Relaxed structures: BaMgNi5P2

In BaMgNi5P2, every Ni atom was replaced by Co, Cu, Zn or Ag. Each began in the structure of BaMgNi5P2, and the atoms and the lattice relaxed within its symmetry.

BaMgNi5P2 (P4/mmm), relaxed in PBEsol (GPAW):
{"group": "P4/mmm", "cell": {"a": 3.946, "c": 8.797}, "sites": [["Ba", "1a", 0, 0, 0], ["Mg", "1b", 0, 0, 0.5], ["Ni", "1d", 0.5, 0.5, 0.5], ["Ni", "4i", 0, 0.5, 0.3169], ["P", "2h", 0.5, 0.5, 0.2167]]}

BaMgCu5P2 (P4/mmm), held on the lattice of BaMgNi5P2, relaxed in PBEsol (GPAW):
{"group": "P4/mmm", "cell": {"a": 3.946, "c": 8.796}, "sites": [["Ba", "1a", 0, 0, 0], ["Cu", "1d", 0.5, 0.5, 0.5], ["Cu", "4i", 0, 0.5, 0.3136], ["Mg", "1b", 0, 0, 0.5], ["P", "2h", 0.5, 0.5, 0.1896]]}
